Relaxed structures: P6322 BaAl2O4(0001) on Pnma GeS(100)

4 cells of BaAl2O4(0001) on 6 of GeS(100), with [1-100] along [001]; the film is strained by +4.2% and −1.8% in the plane and −0.5% along its normal. The learned potential PET-MAD placed the film on the substrate, for up to three pairs of terminations. DFT then relaxed up to 6 Å on each side of the interface, with the rest of the substrate held and the rest of the film rigid, and the same atoms of each slab alone.

The interface (40 Al, 20 Ba, 60 Ge, 80 O and 60 S atoms), relaxed in r2SCAN+rVV10:
260
Lattice="0 8.8186 0 -10.8062 0 0 0 0 60.48" pbc="T T F"
Ge -8.105 2.646 7.022
Ge -4.503 2.646 7.022
Ge -0.901 2.646 7.022
Ge -8.105 7.055 7.022
Ge -4.503 7.055 7.022
Ge -0.901 7.055 7.022
S -9.903 4.247 7.333
S -6.301 4.247 7.333
S -2.699 4.247 7.333
S -9.903 8.656 7.333
S -6.301 8.656 7.333
S -2.699 8.656 7.333
S -8.101 2.056 9.364
S -4.499 2.056 9.364
S -0.897 2.056 9.364
S -8.101 6.465 9.364
S -4.499 6.465 9.364
S -0.897 6.465 9.364
Ge -9.902 0.457 9.665
Ge -6.3 0.457 9.665
Ge -2.698 0.457 9.665
Ge -9.902 4.867 9.665
Ge -6.3 4.867 9.665
Ge -2.698 4.867 9.665
Ge -8.105 3.83 12.387
Ge -4.503 3.83 12.387
Ge -0.9 3.83 12.387
Ge -8.105 8.239 12.387
Ge -4.503 8.239 12.387
Ge -0.9 8.239 12.387
S -9.906 2.235 12.682
S -6.304 2.235 12.682
S -2.702 2.235 12.682
S -9.906 6.644 12.682
S -6.304 6.644 12.682
S -2.702 6.644 12.682
S -8.105 0.03 14.752
S -4.503 0.03 14.752
S -0.9 0.03 14.752
S -8.105 4.44 14.752
S -4.503 4.44 14.752
S -0.9 4.44 14.752
Ge -9.906 1.626 15.047
Ge -6.304 1.626 15.047
Ge -2.702 1.626 15.047
Ge -9.906 6.035 15.047
Ge -6.304 6.035 15.047
Ge -2.702 6.035 15.047
Ge -8.105 2.784 17.646
Ge -4.503 2.784 17.646
Ge -0.9 2.784 17.646
Ge -8.105 7.193 17.646
Ge -4.503 7.193 17.646
Ge -0.9 7.193 17.646
S -9.906 4.379 17.942
S -6.304 4.379 17.942
S -2.702 4.379 17.942
S -9.906 8.788 17.942
S -6.304 8.788 17.942
S -2.702 8.788 17.942
S -8.105 2.174 20.011
S -4.503 2.174 20.011
S -0.9 2.174 20.011
S -8.105 6.584 20.011
S -4.503 6.584 20.011
S -0.9 6.584 20.011
Ge -9.906 0.579 20.307
Ge -6.304 0.579 20.307
Ge -2.702 0.579 20.307
Ge -9.906 4.988 20.307
Ge -6.304 4.988 20.307
Ge -2.702 4.988 20.307
Ge -8.105 3.83 22.906
Ge -4.503 3.83 22.906
Ge -0.9 3.83 22.906
Ge -8.105 8.239 22.906
Ge -4.503 8.239 22.906
Ge -0.9 8.239 22.906
S -9.906 2.235 23.201
S -6.304 2.235 23.201
S -2.702 2.235 23.201
S -9.906 6.644 23.201
S -6.304 6.644 23.201
S -2.702 6.644 23.201
S -8.105 0.03 25.271
S -4.503 0.03 25.271
S -0.9 0.03 25.271
S -8.105 4.44 25.271
S -4.503 4.44 25.271
S -0.9 4.44 25.271
Ge -9.906 1.626 25.566
Ge -6.304 1.626 25.566
Ge -2.702 1.626 25.566
Ge -9.906 6.035 25.566
Ge -6.304 6.035 25.566
Ge -2.702 6.035 25.566
Ge -4.392 2.944 28.097
Ge -0.881 2.932 28.095
Ge -8.006 7.267 28.104
Ge -8.194 2.94 28.157
Ge -4.569 7.247 28.213
Ge -0.884 7.131 28.344
S -9.921 4.449 28.518
S -6.283 4.487 28.48
S -2.668 4.451 28.487
S -9.883 8.796 28.518
S -6.297 8.799 28.47
S -2.686 8.786 28.544
S -0.872 2.199 30.502
S -8.136 2.329 30.623
S -4.457 2.265 30.563
S -8.001 6.664 30.577
S -4.588 6.705 30.675
Ge -9.886 0.633 30.757
Ge -2.669 0.643 30.785
Ge -6.286 4.98 30.758
S -0.878 6.681 30.791
Ge -6.299 1.003 31.456
Ge -2.855 5.296 31.49
Ge -9.7 5.438 31.637
O -6.178 1.745 33.224
O -3.156 5.912 33.295
O -9.32 6.364 33.274
Ba -9.451 2.699 33.532
Ba -3.58 2.83 33.54
Ba -6.577 7.26 33.451
O -0.979 1.615 33.629
Ba -1.042 7.776 33.593
Al -6.478 1.607 34.955
Al -9.295 6.011 35.011
Al -3.697 5.977 34.98
O -7.623 0.271 35.215
Al -1.106 1.617 35.348
O -10.316 4.613 35.316
O -4.865 4.679 35.298
O -4.562 7.467 35.366
O -7.609 5.837 35.532
O -7.3 3.026 35.58
O -2.122 0.241 35.733
O -4.856 1.458 35.659
O -10.017 7.451 35.72
O -1.96 3.073 35.825
O -10.258 1.478 35.942
O -2.183 5.917 35.867
Al -6.496 4.533 35.977
Al -9.148 0.112 36.097
Al -3.833 0.081 36.064
Al -1.087 4.569 36.1
O -6.323 4.589 37.742
O -3.836 0.033 37.798
O -8.808 0.119 37.793
Ba -9.094 3.126 37.808
Ba -3.799 3.1 37.781
O -0.759 4.611 37.799
Ba -1.04 7.482 37.822
Ba -6.394 7.513 37.853
Al -9.044 0.116 39.52
Al -3.641 0.116 39.52
Al -6.343 4.525 39.52
Al -0.94 4.525 39.52
O -10.741 0.19 39.995
O -5.337 0.19 39.995
O -8.038 1.48 39.989
O -2.635 1.48 39.989
O -5.546 3.041 39.988
O -0.142 3.041 39.988
O -8.039 4.599 39.995
O -2.636 4.599 39.995
O -10.74 5.889 39.989
O -5.337 5.889 39.989
O -8.247 7.45 39.988
O -2.844 7.45 39.988
Al -6.341 1.558 40.46
Al -0.938 1.558 40.46
Al -9.043 5.967 40.46
Al -3.639 5.967 40.46
O -6.351 1.521 42.196
O -0.948 1.521 42.196
Ba -9.052 2.996 42.196
Ba -3.649 2.996 42.196
O -9.053 5.931 42.196
O -3.65 5.931 42.196
Ba -6.35 7.406 42.196
Ba -0.947 7.406 42.196
Al -6.359 1.559 43.932
Al -0.956 1.559 43.932
Al -9.061 5.968 43.932
Al -3.658 5.968 43.932
O -7.361 0.193 44.404
O -1.958 0.193 44.404
O -10.064 1.483 44.401
O -4.661 1.483 44.401
O -7.154 3.042 44.405
O -1.751 3.042 44.405
O -10.063 4.602 44.404
O -4.66 4.602 44.404
O -7.363 5.892 44.401
O -1.96 5.892 44.401
O -9.856 7.451 44.405
O -4.452 7.451 44.405
Al -9.06 0.117 44.872
Al -3.657 0.117 44.872
Al -6.358 4.527 44.872
Al -0.955 4.527 44.872
O -9.056 0.157 46.608
O -3.652 0.157 46.608
Ba -9.05 3.088 46.608
Ba -3.646 3.088 46.608
O -6.354 4.567 46.608
O -0.951 4.567 46.608
Ba -6.348 7.497 46.608
Ba -0.945 7.497 46.608
Al -9.044 0.116 48.344
Al -3.641 0.116 48.344
Al -6.343 4.525 48.344
Al -0.94 4.525 48.344
O -10.741 0.19 48.818
O -5.337 0.19 48.818
O -8.038 1.48 48.812
O -2.635 1.48 48.812
O -5.546 3.041 48.812
O -0.142 3.041 48.812
O -8.039 4.599 48.818
O -2.636 4.599 48.818
O -10.74 5.889 48.812
O -5.337 5.889 48.812
O -8.247 7.45 48.812
O -2.844 7.45 48.812
Al -6.341 1.558 49.284
Al -0.938 1.558 49.284
Al -9.043 5.967 49.284
Al -3.639 5.967 49.284
O -6.308 1.515 51.019
O -0.905 1.515 51.019
Ba -9.119 3.001 51.038
Ba -3.716 3.001 51.038
O -9.01 5.924 51.019
O -3.607 5.924 51.019
Ba -6.418 7.41 51.038
Ba -1.014 7.41 51.038
Al -6.434 1.56 52.76
Al -1.031 1.56 52.76
Al -9.136 5.969 52.76
Al -3.732 5.969 52.76
O -7.509 0.234 53.104
O -2.106 0.234 53.104
O -10.211 4.644 53.104
O -4.808 4.644 53.104
O -7.223 3.054 53.152
O -1.82 3.054 53.152
O -9.925 7.463 53.152
O -4.522 7.463 53.152
O -10.178 1.479 53.284
O -4.774 1.479 53.284
O -7.476 5.888 53.284
O -2.073 5.888 53.284
Al -9.169 0.133 53.389
Al -3.766 0.133 53.389
Al -6.468 4.542 53.389
Al -1.064 4.542 53.389

The strained slab of P6322 BaAl2O4(0001) alone (40 Al, 20 Ba and 80 O atoms), relaxed in r2SCAN+rVV10:
140
Lattice="0 8.8186 0 -10.8062 0 0 0 0 33.6" pbc="T T F"
O -5.848 1.289 6.773
O -0.446 1.289 6.772
O -9.257 5.798 6.779
O -3.851 5.796 6.778
Ba -6.113 7.515 6.955
Ba -0.71 7.514 6.955
Ba -9.185 3.16 7.065
Ba -3.781 3.159 7.064
Al -6.229 1.597 8.44
Al -0.827 1.597 8.44
Al -9.012 6.044 8.482
Al -3.608 6.043 8.482
O -7.005 3.164 8.721
O -1.602 3.164 8.721
O -9.78 7.576 8.928
O -4.377 7.576 8.926
O -7.313 0.33 9.023
O -1.91 0.33 9.025
O -7.294 5.993 8.975
O -1.89 5.993 8.976
O -10.016 1.63 9.21
O -4.613 1.63 9.211
O -9.972 4.736 9.223
O -4.569 4.737 9.223
Al -9.004 0.215 9.505
Al -3.601 0.215 9.505
Al -6.32 4.595 9.472
Al -0.916 4.595 9.473
O -8.99 0.091 11.235
O -3.588 0.089 11.235
O -6.458 4.508 11.214
O -1.054 4.507 11.214
Ba -6.34 7.553 11.218
Ba -0.938 7.553 11.218
Ba -9.035 3.143 11.285
Ba -3.631 3.144 11.284
Al -9.033 0.107 12.964
Al -3.629 0.107 12.964
Al -6.331 4.516 12.964
Al -0.928 4.516 12.964
O -10.729 0.181 13.438
O -5.325 0.181 13.438
O -8.027 1.471 13.433
O -2.623 1.471 13.433
O -5.534 3.032 13.432
O -0.131 3.032 13.432
O -8.027 4.591 13.438
O -2.624 4.591 13.438
O -10.728 5.881 13.433
O -5.325 5.881 13.433
O -8.235 7.441 13.432
O -2.832 7.441 13.432
Al -6.329 1.549 13.904
Al -0.926 1.549 13.904
Al -9.031 5.958 13.904
Al -3.628 5.958 13.904
O -6.34 1.513 15.639
O -0.936 1.513 15.639
Ba -9.04 2.988 15.64
Ba -3.637 2.988 15.64
O -9.041 5.922 15.639
O -3.638 5.922 15.639
Ba -6.339 7.397 15.64
Ba -0.935 7.397 15.64
Al -6.348 1.55 17.375
Al -0.944 1.55 17.375
Al -9.049 5.959 17.375
Al -3.646 5.959 17.375
O -7.349 0.184 17.848
O -1.946 0.184 17.848
O -10.053 1.474 17.845
O -4.649 1.474 17.845
O -7.142 3.033 17.848
O -1.739 3.033 17.848
O -10.051 4.593 17.848
O -4.648 4.593 17.848
O -7.351 5.883 17.845
O -1.948 5.883 17.845
O -9.844 7.442 17.848
O -4.441 7.442 17.848
Al -9.048 0.109 18.316
Al -3.645 0.109 18.316
Al -6.347 4.518 18.316
Al -0.944 4.518 18.316
O -9.044 0.149 20.052
O -3.641 0.149 20.052
Ba -9.038 3.079 20.051
Ba -3.635 3.079 20.051
O -6.342 4.558 20.052
O -0.939 4.558 20.052
Ba -6.336 7.488 20.051
Ba -0.933 7.488 20.051
Al -9.033 0.107 21.788
Al -3.629 0.107 21.788
Al -6.331 4.516 21.788
Al -0.928 4.516 21.788
O -10.729 0.181 22.262
O -5.325 0.181 22.262
O -8.027 1.471 22.256
O -2.623 1.471 22.256
O -5.534 3.032 22.256
O -0.131 3.032 22.256
O -8.027 4.591 22.262
O -2.624 4.591 22.262
O -10.728 5.881 22.256
O -5.325 5.881 22.256
O -8.235 7.441 22.256
O -2.832 7.441 22.256
Al -6.329 1.549 22.727
Al -0.926 1.549 22.727
Al -9.031 5.958 22.727
Al -3.628 5.958 22.727
O -6.297 1.506 24.463
O -0.893 1.506 24.463
Ba -9.107 2.992 24.482
Ba -3.704 2.992 24.482
O -8.998 5.915 24.463
O -3.595 5.915 24.463
Ba -6.406 7.402 24.482
Ba -1.003 7.402 24.482
Al -6.422 1.551 26.204
Al -1.019 1.551 26.204
Al -9.124 5.96 26.204
Al -3.721 5.96 26.204
O -7.497 0.226 26.548
O -2.094 0.226 26.548
O -10.199 4.635 26.548
O -4.796 4.635 26.548
O -7.212 3.045 26.596
O -1.808 3.045 26.596
O -9.913 7.455 26.596
O -4.51 7.455 26.596
O -10.166 1.47 26.728
O -4.763 1.47 26.728
O -7.464 5.879 26.728
O -2.061 5.879 26.728
Al -9.157 0.124 26.833
Al -3.754 0.124 26.833
Al -6.456 4.534 26.833
Al -1.053 4.534 26.833

The interface (40 Al, 20 Ba, 60 Ge, 80 O and 60 S atoms), relaxed in r2SCAN+rVV10:
260
Lattice="0 8.8186 0 -10.8062 0 0 0 0 60.48" pbc="T T F"
Ge -8.105 2.646 6.984
Ge -4.503 2.646 6.984
Ge -0.901 2.646 6.984
Ge -8.105 7.055 6.984
Ge -4.503 7.055 6.984
Ge -0.901 7.055 6.984
S -9.903 4.247 7.294
S -6.301 4.247 7.294
S -2.699 4.247 7.294
S -9.903 8.656 7.294
S -6.301 8.656 7.294
S -2.699 8.656 7.294
S -8.101 2.056 9.326
S -4.499 2.056 9.326
S -0.897 2.056 9.326
S -8.101 6.465 9.326
S -4.499 6.465 9.326
S -0.897 6.465 9.326
Ge -9.902 0.457 9.627
Ge -6.3 0.457 9.627
Ge -2.698 0.457 9.627
Ge -9.902 4.867 9.627
Ge -6.3 4.867 9.627
Ge -2.698 4.867 9.627
Ge -8.105 3.83 12.348
Ge -4.503 3.83 12.348
Ge -0.9 3.83 12.348
Ge -8.105 8.239 12.348
Ge -4.503 8.239 12.348
Ge -0.9 8.239 12.348
S -9.906 2.235 12.644
S -6.304 2.235 12.644
S -2.702 2.235 12.644
S -9.906 6.644 12.644
S -6.304 6.644 12.644
S -2.702 6.644 12.644
S -8.105 0.03 14.714
S -4.503 0.03 14.714
S -0.9 0.03 14.714
S -8.105 4.44 14.714
S -4.503 4.44 14.714
S -0.9 4.44 14.714
Ge -9.906 1.626 15.009
Ge -6.304 1.626 15.009
Ge -2.702 1.626 15.009
Ge -9.906 6.035 15.009
Ge -6.304 6.035 15.009
Ge -2.702 6.035 15.009
Ge -8.105 2.784 17.608
Ge -4.503 2.784 17.608
Ge -0.9 2.784 17.608
Ge -8.105 7.193 17.608
Ge -4.503 7.193 17.608
Ge -0.9 7.193 17.608
S -9.906 4.379 17.903
S -6.304 4.379 17.903
S -2.702 4.379 17.903
S -9.906 8.788 17.903
S -6.304 8.788 17.903
S -2.702 8.788 17.903
S -8.105 2.174 19.973
S -4.503 2.174 19.973
S -0.9 2.174 19.973
S -8.105 6.584 19.973
S -4.503 6.584 19.973
S -0.9 6.584 19.973
Ge -9.906 0.579 20.268
Ge -6.304 0.579 20.268
Ge -2.702 0.579 20.268
Ge -9.906 4.988 20.268
Ge -6.304 4.988 20.268
Ge -2.702 4.988 20.268
Ge -8.105 3.83 22.867
Ge -4.503 3.83 22.867
Ge -0.9 3.83 22.867
Ge -8.105 8.239 22.867
Ge -4.503 8.239 22.867
Ge -0.9 8.239 22.867
S -9.906 2.235 23.163
S -6.304 2.235 23.163
S -2.702 2.235 23.163
S -9.906 6.644 23.163
S -6.304 6.644 23.163
S -2.702 6.644 23.163
S -8.105 0.03 25.232
S -4.503 0.03 25.232
S -0.9 0.03 25.232
S -8.105 4.44 25.232
S -4.503 4.44 25.232
S -0.9 4.44 25.232
Ge -9.906 1.626 25.528
Ge -6.304 1.626 25.528
Ge -2.702 1.626 25.528
Ge -9.906 6.035 25.528
Ge -6.304 6.035 25.528
Ge -2.702 6.035 25.528
Ge -4.463 7.256 28.126
Ge -8.055 2.804 28.22
Ge -0.87 7.253 28.198
Ge -4.482 2.779 28.269
Ge -0.977 2.772 28.307
Ge -8.139 7.226 28.265
S -2.702 8.764 28.32
S -9.924 4.326 28.419
S -6.301 8.816 28.438
S -6.287 4.378 28.487
S -9.901 0.064 28.618
S -2.708 4.435 28.568
S -4.499 2.163 30.621
S -8.119 6.557 30.601
S -0.84 6.615 30.579
S -8.061 2.167 30.708
S -4.539 6.565 30.718
Ge -6.232 0.501 30.8
S -0.998 2.136 30.765
Ge -9.9 4.898 30.762
Ge -2.62 5.035 30.939
Ge -2.791 0.444 31.042
Ge -9.873 0.557 31.045
Ge -6.335 4.91 30.976
O -2.66 0.936 33.034
Al -1.962 2.544 33.118
Al -7.568 2.498 33.175
Al -4.77 6.898 33.157
O -5.508 5.356 33.351
O -0.172 5.407 33.41
Al -10.224 6.929 33.393
O -8.308 0.98 33.47
O -5.914 2.559 33.639
O -3.125 3.638 33.722
O -8.51 3.831 33.674
O -3.136 7.017 33.692
O -5.814 8.156 33.667
O -0.413 2.601 33.813
O -8.573 6.997 33.768
O -0.411 8.208 33.868
Al -4.84 3.886 34.005
Al -7.514 8.366 34.044
Al -2.128 8.387 34.049
Al -10.197 3.991 34.056
O -4.887 4.091 35.745
Ba -2.144 5.359 35.734
O -2.31 8.731 35.735
Ba -4.914 1.043 35.819
Ba -10.18 1.082 35.79
O -10.235 4.187 35.779
Ba -7.508 5.442 35.758
O -7.512 8.536 35.777
Al -10.229 4.123 37.509
Al -4.832 4.113 37.491
Al -7.532 8.517 37.508
Al -2.138 8.54 37.474
O -6.734 1.192 37.968
O -1.331 1.192 37.968
O -9.226 2.753 37.969
O -3.823 2.753 37.969
O -6.525 4.042 37.975
O -1.122 4.042 37.975
O -9.435 5.601 37.968
O -4.032 5.601 37.968
O -6.525 7.162 37.969
O -1.122 7.162 37.969
O -9.227 8.452 37.975
O -3.824 8.452 37.975
Al -7.529 2.675 38.44
Al -2.126 2.675 38.44
Al -10.231 7.085 38.44
Al -4.828 7.085 38.44
Ba -10.24 1.236 40.176
Ba -4.837 1.236 40.176
O -7.539 2.711 40.176
O -2.136 2.711 40.176
Ba -7.538 5.646 40.176
Ba -2.135 5.646 40.176
O -10.241 7.121 40.176
O -4.838 7.121 40.176
Al -7.547 2.674 41.912
Al -2.144 2.674 41.912
Al -10.249 7.084 41.912
Al -4.846 7.084 41.912
O -8.342 1.191 42.385
O -2.939 1.191 42.385
O -5.849 2.75 42.381
O -0.446 2.75 42.381
O -8.549 4.04 42.384
O -3.146 4.04 42.384
O -5.641 5.6 42.385
O -0.237 5.6 42.385
O -8.551 7.159 42.381
O -3.148 7.159 42.381
O -5.848 8.449 42.384
O -0.445 8.449 42.384
Al -10.248 4.115 42.852
Al -4.845 4.115 42.852
Al -7.547 8.525 42.852
Al -2.143 8.525 42.852
Ba -10.238 1.145 44.588
Ba -4.835 1.145 44.588
O -10.244 4.075 44.588
O -4.84 4.075 44.588
Ba -7.536 5.554 44.588
Ba -2.133 5.554 44.588
O -7.542 8.485 44.588
O -2.139 8.485 44.588
Al -10.232 4.117 46.324
Al -4.829 4.117 46.324
Al -7.531 8.527 46.324
Al -2.128 8.527 46.324
O -6.734 1.192 46.792
O -1.331 1.192 46.792
O -9.226 2.753 46.793
O -3.823 2.753 46.793
O -6.525 4.042 46.798
O -1.122 4.042 46.798
O -9.435 5.601 46.792
O -4.032 5.601 46.792
O -6.525 7.162 46.793
O -1.122 7.162 46.793
O -9.227 8.452 46.798
O -3.824 8.452 46.798
Al -7.529 2.675 47.264
Al -2.126 2.675 47.264
Al -10.231 7.085 47.264
Al -4.828 7.085 47.264
Ba -10.249 1.31 48.984
Ba -4.846 1.31 48.984
O -7.563 2.646 49.001
O -2.16 2.646 49.001
Ba -7.548 5.72 48.984
Ba -2.145 5.72 48.984
O -10.264 7.056 49.001
O -4.861 7.056 49.001
Al -7.537 2.781 50.737
Al -2.133 2.781 50.737
Al -10.238 7.191 50.737
Al -4.835 7.191 50.737
O -5.825 2.921 51.145
O -0.422 2.921 51.145
O -8.535 4.199 51.078
O -3.132 4.199 51.078
O -8.527 7.33 51.145
O -3.124 7.33 51.145
O -5.834 8.609 51.078
O -0.431 8.609 51.078
O -8.28 1.344 51.414
O -2.877 1.344 51.414
O -5.578 5.753 51.414
O -0.175 5.753 51.414
Al -10.182 4.213 51.779
Al -4.779 4.213 51.779
Al -7.481 8.622 51.779
Al -2.078 8.622 51.779
Ba -10.26 1.331 53.232
Ba -4.857 1.331 53.232
Ba -7.558 5.74 53.232
Ba -2.155 5.74 53.232
O -10.013 3.913 53.477
O -4.61 3.913 53.477
O -7.312 8.322 53.477
O -1.909 8.322 53.477

The strained slab of P6322 BaAl2O4(0001) alone (40 Al, 20 Ba and 80 O atoms), relaxed in r2SCAN+rVV10:
140
Lattice="0 8.8186 0 -10.8062 0 0 0 0 33.6" pbc="T T F"
Al -7.663 2.71 6.778
Al -2.26 2.71 6.777
Al -10.365 7.119 6.778
Al -4.962 7.119 6.777
O -8.671 4.056 6.851
O -3.268 4.056 6.852
O -5.969 8.466 6.852
O -0.566 8.465 6.853
O -8.419 1.225 7.022
O -3.016 1.225 7.022
O -6.001 2.809 7.038
O -0.598 2.809 7.037
O -5.717 5.634 7.021
O -0.314 5.634 7.023
O -8.703 7.219 7.037
O -3.299 7.218 7.036
Al -10.327 4.133 7.387
Al -4.924 4.133 7.386
Al -7.625 8.542 7.386
Al -2.222 8.542 7.387
Ba -10.305 1.162 9.126
Ba -4.902 1.162 9.125
O -10.196 4.07 9.128
O -4.794 4.072 9.128
Ba -7.604 5.571 9.125
Ba -2.201 5.571 9.126
O -7.495 8.48 9.128
O -2.093 8.479 9.128
Al -10.233 4.124 10.863
Al -4.83 4.124 10.864
Al -7.531 8.534 10.863
Al -2.128 8.534 10.863
O -6.734 1.201 11.333
O -1.331 1.201 11.333
O -9.227 2.761 11.334
O -3.824 2.761 11.334
O -6.526 4.051 11.34
O -1.123 4.051 11.34
O -9.436 5.61 11.333
O -4.033 5.61 11.333
O -6.526 7.171 11.334
O -1.123 7.171 11.334
O -9.228 8.46 11.34
O -3.825 8.46 11.34
Al -7.53 2.684 11.805
Al -2.127 2.684 11.805
Al -10.231 7.093 11.805
Al -4.828 7.093 11.805
Ba -10.241 1.245 13.541
Ba -4.838 1.245 13.541
O -7.54 2.72 13.541
O -2.137 2.72 13.541
Ba -7.539 5.654 13.541
Ba -2.136 5.654 13.541
O -10.242 7.13 13.541
O -4.839 7.13 13.541
Al -7.548 2.683 15.277
Al -2.145 2.683 15.277
Al -10.25 7.092 15.277
Al -4.846 7.092 15.277
O -8.343 1.2 15.75
O -2.94 1.2 15.75
O -5.85 2.759 15.746
O -0.447 2.759 15.746
O -8.55 4.049 15.749
O -3.147 4.049 15.749
O -5.641 5.609 15.75
O -0.238 5.609 15.75
O -8.552 7.168 15.746
O -3.148 7.168 15.746
O -5.848 8.458 15.749
O -0.445 8.458 15.749
Al -10.249 4.124 16.217
Al -4.846 4.124 16.217
Al -7.547 8.533 16.217
Al -2.144 8.533 16.217
Ba -10.238 1.154 17.953
Ba -4.835 1.154 17.953
O -10.244 4.084 17.953
O -4.841 4.084 17.953
Ba -7.537 5.563 17.953
Ba -2.134 5.563 17.953
O -7.543 8.493 17.953
O -2.14 8.493 17.953
Al -10.233 4.126 19.689
Al -4.83 4.126 19.689
Al -7.532 8.535 19.689
Al -2.128 8.535 19.689
O -6.734 1.201 20.157
O -1.331 1.201 20.157
O -9.227 2.761 20.158
O -3.824 2.761 20.158
O -6.526 4.051 20.163
O -1.123 4.051 20.163
O -9.436 5.61 20.157
O -4.033 5.61 20.157
O -6.526 7.171 20.158
O -1.123 7.171 20.158
O -9.228 8.46 20.163
O -3.825 8.46 20.163
Al -7.53 2.684 20.629
Al -2.127 2.684 20.629
Al -10.231 7.093 20.629
Al -4.828 7.093 20.629
Ba -10.25 1.319 22.349
Ba -4.847 1.319 22.349
Ba -7.549 5.729 22.349
Ba -2.146 5.729 22.349
O -7.564 2.655 22.367
O -2.16 2.655 22.367
O -10.265 7.064 22.367
O -4.862 7.064 22.367
Al -7.537 2.79 24.102
Al -2.134 2.79 24.102
Al -10.239 7.2 24.102
Al -4.836 7.2 24.102
O -8.536 4.208 24.444
O -3.133 4.208 24.444
O -5.835 8.617 24.444
O -0.431 8.617 24.444
O -5.826 2.93 24.51
O -0.423 2.93 24.51
O -8.527 7.339 24.51
O -3.124 7.339 24.51
O -8.28 1.353 24.779
O -2.877 1.353 24.779
O -5.579 5.762 24.779
O -0.176 5.762 24.779
Al -10.183 4.221 25.144
Al -4.78 4.221 25.144
Al -7.481 8.631 25.144
Al -2.078 8.631 25.144
Ba -10.261 1.339 26.597
Ba -4.857 1.339 26.597
Ba -7.559 5.749 26.597
Ba -2.156 5.749 26.597
O -10.014 3.921 26.842
O -4.611 3.921 26.842
O -7.313 8.331 26.842
O -1.909 8.331 26.842
